Relaxed surfaces of Rh2In5 (P63/mmc)

Miller indices refer to the conventional cell with roughly a = 8.8 Å, c = 8.7 Å. A slab's termination, or an adsorbate's site, needn't be the most stable one. Unless it was free, the lattice is the bulk crystal's, which may come from another functional.

A (0001) slab (80 In and 32 Rh atoms), relaxed in r2SCAN+rVV10:
112
Lattice="8.6234 0 0 0 14.9362 0 0 0 31.3195" pbc="T T F"
In 0 11.643 7.039
In 0 14.475 7.53
In 2.325 1.309 7.931
In 6.298 1.309 7.931
In 4.312 5.164 7.895
In 2.276 8.644 7.895
In 6.347 8.644 7.895
In 0 6.877 9.041
Rh 0 9.818 9.027
In 2.602 11.48 9.044
In 6.022 11.48 9.044
Rh 4.312 2.66 9.075
In 1.637 4.057 9.061
In 6.987 4.057 9.061
In 4.312 14.199 9.12
Rh 0 1.948 9.347
Rh 4.312 9.43 9.447
Rh 2.617 6.505 9.464
Rh 6.006 6.505 9.464
Rh 1.736 13.996 9.5
Rh 6.887 13.996 9.5
In 0 12.014 10.659
In 2.656 1.496 10.932
In 5.967 1.496 10.932
In 1.705 8.989 10.943
In 6.919 8.989 10.943
In 4.312 4.515 10.974
In 0 0.043 11.454
In 4.312 7.501 11.484
In 0 2.948 11.867
In 1.772 6.034 11.938
In 6.851 6.034 11.938
In 4.312 10.453 11.881
In 2.514 13.473 11.976
In 6.109 13.473 11.976
Rh 1.689 0.995 13.528
Rh 6.935 0.995 13.528
In 2.586 3.498 13.527
In 6.037 3.498 13.527
Rh 0 4.978 13.542
In 0 7.977 13.547
In 1.696 10.942 13.495
In 6.927 10.942 13.495
Rh 0 12.985 13.485
In 4.312 0.502 13.552
Rh 4.312 5.531 13.569
Rh 2.622 8.446 13.565
Rh 6.002 8.446 13.565
Rh 4.312 12.435 13.571
In 0 2.933 15.176
In 1.774 6.002 15.197
In 6.849 6.002 15.197
In 4.312 10.378 15.19
In 2.537 13.455 15.194
In 6.086 13.455 15.194
In 0 0.001 15.623
In 4.312 7.467 15.697
In 2.537 1.466 16.123
In 6.086 1.466 16.123
In 4.312 4.535 16.143
In 1.774 8.949 16.125
In 6.849 8.949 16.125
In 0 12.026 16.13
Rh 0 9.97 17.748
Rh 0 1.938 17.75
Rh 4.312 2.49 17.778
In 1.725 3.97 17.792
In 6.898 3.97 17.792
Rh 2.623 6.473 17.791
Rh 6.001 6.473 17.791
In 0 6.966 17.767
Rh 4.312 9.42 17.835
In 2.616 11.462 17.824
In 6.008 11.462 17.824
Rh 1.69 13.959 17.755
Rh 6.933 13.959 17.755
In 4.312 14.427 17.773
In 1.798 8.931 19.343
In 6.826 8.931 19.343
In 2.539 1.434 19.381
In 6.084 1.434 19.381
In 0 11.951 19.439
In 4.312 4.52 19.452
In 0 14.904 19.836
In 4.312 7.425 19.865
In 0 2.953 20.346
In 1.656 5.972 20.388
In 6.968 5.972 20.388
In 2.607 13.415 20.377
In 6.016 13.415 20.377
In 4.312 10.391 20.66
Rh 2.576 8.408 21.819
Rh 6.048 8.408 21.819
Rh 1.695 0.963 21.856
Rh 6.929 0.963 21.856
Rh 0 12.975 21.873
Rh 4.312 5.52 21.973
Rh 0 4.808 22.245
In 0 8.205 22.199
In 4.312 0.591 22.278
In 2.675 3.411 22.259
In 5.948 3.411 22.259
In 1.71 10.924 22.276
In 6.913 10.924 22.276
Rh 4.312 12.586 22.292
In 0 2.304 23.424
In 1.986 6.159 23.389
In 6.637 6.159 23.389
In 2.035 13.76 23.424
In 6.588 13.76 23.424
In 4.312 7.929 23.79
In 4.312 10.762 24.28

A (0001) slab (40 In and 16 Rh atoms), relaxed in r2SCAN+rVV10 with the first 28 atoms held:
56
Lattice="8.6234 0 0 -4.3117 7.4681 0 0 0 30.8381" pbc="T T F"
In 0 0 11.415
In 0 2.923 11.896
In -1.781 6.007 11.896
In 1.781 6.007 11.896
In 4.312 0.506 13.537
Rh 1.684 0.972 13.537
Rh 6.939 0.972 13.537
In 2.594 3.481 13.537
In 6.03 3.481 13.537
Rh 0 4.979 13.537
Rh 4.312 5.524 13.537
In 0 2.923 15.178
In -1.781 6.007 15.178
In 1.781 6.007 15.178
In 0 0 15.66
In 2.531 1.461 16.141
In 6.092 1.461 16.141
In 4.312 4.545 16.141
Rh 0 1.944 17.782
Rh 4.312 2.489 17.782
In -1.718 3.987 17.782
In 1.718 3.987 17.782
Rh -2.628 6.496 17.782
Rh 2.628 6.496 17.782
In 0 6.962 17.782
In 2.531 1.461 19.423
In 6.092 1.461 19.423
In 4.312 4.545 19.423
In 0 0 6.375
In 2.199 1.269 7.854
In 6.425 1.269 7.854
In 4.312 4.929 7.854
Rh 4.312 2.489 9.073
In -1.631 4.037 9.07
In 1.631 4.037 9.07
In 0 6.862 9.07
Rh 0 1.935 9.42
Rh -2.636 6.501 9.42
Rh 2.636 6.501 9.42
In 2.614 1.509 10.932
In 6.01 1.509 10.932
In 4.312 4.45 10.932
In 0 0 19.885
In 0 3.018 20.39
In -1.698 5.959 20.39
In 1.698 5.959 20.39
Rh 1.695 0.979 21.897
Rh 6.928 0.979 21.897
Rh 4.312 5.511 21.897
In 4.312 0.597 22.293
In 2.672 3.436 22.293
In 5.951 3.436 22.293
Rh 0 4.979 22.255
In 0 2.423 23.416
In -2.213 6.256 23.416
In 2.213 6.256 23.416

A (10-10) slab (40 In and 16 Rh atoms), relaxed in r2SCAN+rVV10:
56
Lattice="8.4897 0 0 0 8.6234 0 0 0 29.2762" pbc="T T F"
In 2.181 0 6.497
In 2.204 4.312 7.672
Rh 2.198 1.808 8.34
Rh 2.198 6.815 8.34
In 4.828 2.509 8.41
In 8.059 2.51 8.407
In 4.828 6.115 8.41
In 8.059 6.114 8.407
Rh 6.442 0 9.247
Rh 6.444 4.312 9.557
In 0.583 0 9.802
In 3.813 0 9.799
In 2.198 2.631 10.791
In 2.198 5.992 10.791
In 6.444 1.77 11.142
In 6.444 6.853 11.142
In 4.804 4.312 11.67
In 8.085 4.312 11.67
Rh 2.199 0 12.029
Rh 2.199 4.312 12.851
In 0.542 1.74 13.169
In 3.856 1.741 13.169
In 0.542 6.884 13.169
In 3.856 6.883 13.169
Rh 6.444 2.628 13.692
Rh 6.444 5.995 13.692
In 6.444 0 14.123
In 0.077 4.312 14.638
In 4.321 4.312 14.638
In 2.199 0 15.153
Rh 2.199 2.628 15.584
Rh 2.199 5.995 15.584
In 4.787 1.74 16.107
In 8.101 1.741 16.108
In 4.787 6.884 16.107
In 8.101 6.883 16.108
Rh 6.444 4.312 16.425
Rh 6.444 0 17.247
In 0.559 4.312 17.606
In 3.84 4.312 17.606
In 2.199 1.77 18.134
In 2.199 6.853 18.134
In 6.443 2.631 18.485
In 6.443 5.992 18.485
In 4.827 0 19.474
In 8.058 0 19.477
Rh 2.2 4.312 19.72
Rh 2.198 0 20.029
Rh 6.443 1.808 20.936
In 0.583 2.509 20.867
In 3.815 2.51 20.869
In 0.583 6.115 20.867
In 3.815 6.114 20.869
Rh 6.443 6.815 20.936
In 6.449 4.312 21.604
In 6.426 0 22.779

A (11-20) slab (60 In and 24 Rh atoms), relaxed in r2SCAN+rVV10:
84
Lattice="8.4897 0 0 0 14.9362 0 0 0 28.2189" pbc="T T F"
Rh 6.367 6.689 7.582
Rh 2.122 8.247 7.582
In 0.464 5.996 7.95
In 3.781 5.996 7.95
In 4.709 8.94 7.95
In 8.026 8.94 7.95
In 6.367 4.077 8.169
In 2.122 10.859 8.169
In 0 0 9.531
In 4.245 0 9.531
In 0.475 2.902 9.507
In 3.77 2.902 9.507
In 4.72 12.034 9.507
In 8.015 12.034 9.507
Rh 6.367 1.937 9.842
Rh 2.122 4.944 9.784
Rh 6.367 9.993 9.784
Rh 2.122 12.999 9.842
In 6.367 7.06 10.076
In 2.122 7.877 10.076
Rh 2.122 0.907 11.462
Rh 6.367 14.029 11.462
In 6.367 3.978 11.551
In 0.444 5.919 11.61
In 3.801 5.919 11.61
In 4.689 9.017 11.61
In 8.046 9.017 11.61
In 2.122 10.958 11.551
In 4.75 1.43 12.191
In 7.985 1.43 12.191
In 0.505 13.506 12.191
In 3.74 13.506 12.191
In 2.122 3.41 12.319
In 6.367 11.526 12.319
Rh 6.367 6.438 12.613
Rh 2.122 8.498 12.613
In 2.122 0.488 14.109
Rh 6.367 2.372 14.109
In 4.708 4.437 14.109
In 8.027 4.437 14.109
Rh 2.122 5.447 14.109
In 0 7.468 14.109
In 4.245 7.468 14.109
Rh 6.367 9.489 14.109
In 0.463 10.5 14.109
In 3.782 10.5 14.109
Rh 2.122 12.564 14.109
In 6.367 14.448 14.109
Rh 6.367 6.438 15.606
Rh 2.122 8.498 15.606
In 2.122 3.41 15.9
In 6.367 11.526 15.9
In 4.75 1.43 16.028
In 7.985 1.43 16.028
In 0.505 13.506 16.028
In 3.74 13.506 16.028
In 0.444 5.919 16.609
In 3.801 5.919 16.609
In 4.689 9.017 16.609
In 8.046 9.017 16.609
In 6.367 3.978 16.668
In 2.122 10.958 16.668
Rh 2.122 0.907 16.757
Rh 6.367 14.029 16.757
In 6.367 7.06 18.143
In 2.122 7.877 18.143
Rh 6.367 1.937 18.376
Rh 2.122 4.944 18.435
Rh 6.367 9.993 18.435
Rh 2.122 12.999 18.376
In 0 0 18.688
In 4.245 0 18.688
In 0.475 2.902 18.712
In 3.77 2.902 18.712
In 4.72 12.034 18.712
In 8.015 12.034 18.712
In 6.367 4.077 20.05
In 2.122 10.859 20.05
In 0.464 5.996 20.269
In 3.781 5.996 20.269
In 4.709 8.94 20.269
In 8.026 8.94 20.269
Rh 6.367 6.689 20.637
Rh 2.122 8.247 20.637

A (20-21) slab (60 In and 24 Rh atoms), relaxed in r2SCAN+rVV10 with the first 33 atoms held:
84
Lattice="8.6234 0 0 4.3117 18.5492 0 0 0 24.9492" pbc="T T F"
In 6.092 11.509 10.588
In 11.155 11.509 10.588
In 8.623 15.543 10.766
In 1.781 1.027 10.943
In 6.843 1.027 10.943
In 4.312 5.501 11.314
In 2.594 8.313 11.389
In 6.03 8.313 11.389
In 8.623 10.04 11.538
Rh 8.623 12.817 11.691
In 6.092 14.514 11.909
In 11.155 14.514 11.909
In 4.312 17.282 12.083
Rh 4.312 12.597 12.19
Rh 2.628 3.213 12.439
Rh 5.996 3.213 12.439
In 4.312 0.879 12.475
Rh 6.939 17.094 12.51
Rh 10.307 17.094 12.51
Rh 8.623 7.71 12.759
In 8.623 3.025 12.866
In 1.781 5.794 13.04
In 6.843 5.794 13.04
Rh 4.312 7.49 13.258
In 4.312 10.268 13.411
In 6.906 11.995 13.561
In 10.341 11.995 13.561
In 8.623 14.806 13.635
In 1.781 0.731 14.006
In 6.843 0.731 14.006
In 4.312 4.765 14.184
In 6.843 8.798 14.361
In 10.404 8.798 14.361
In 2.464 3.662 7.261
In 6.161 3.664 7.26
In 8.625 14.543 7.481
In 2.664 0.605 7.985
In 5.956 0.606 7.983
In 8.623 2.213 8.254
In 2.562 6.902 8.27
In 6.063 6.9 8.27
Rh 8.622 4.875 8.37
Rh 4.312 4.907 8.714
In 4.312 9.55 8.658
In 8.623 11.59 8.871
In 4.313 13.761 9.044
Rh 6.953 9.338 9.239
Rh 10.294 9.339 9.239
In 6.163 16.481 9.252
In 11.084 16.481 9.252
Rh 6.959 13.86 9.42
Rh 10.291 13.861 9.42
Rh 4.311 18.396 9.373
In 8.624 7.199 9.899
In 4.312 2.556 10.009
Rh 8.623 18.264 10.005
In 1.743 4.347 10.22
In 6.881 4.347 10.221
In 4.312 13.261 14.746
In 6.071 16.002 14.772
In 11.176 16.004 14.773
Rh 4.312 2.015 14.963
In 8.623 17.768 14.957
Rh 2.643 6.452 15.539
Rh 5.978 6.453 15.538
Rh 8.624 1.897 15.591
In 1.827 3.845 15.69
In 6.795 3.845 15.69
Rh 2.683 11.017 15.769
Rh 5.94 11.018 15.769
In 8.622 6.583 15.911
In 4.312 8.691 16.049
In 8.623 10.78 16.24
Rh 8.623 15.425 16.235
Rh 4.312 15.289 16.604
In 6.893 13.475 16.691
In 10.354 13.475 16.69
In 4.311 18.02 16.654
In 2.604 1.174 16.952
In 6.019 1.175 16.953
In 4.312 5.735 17.458
In 4.312 12.357 17.571
In 6.793 16.663 17.734
In 10.451 16.667 17.734
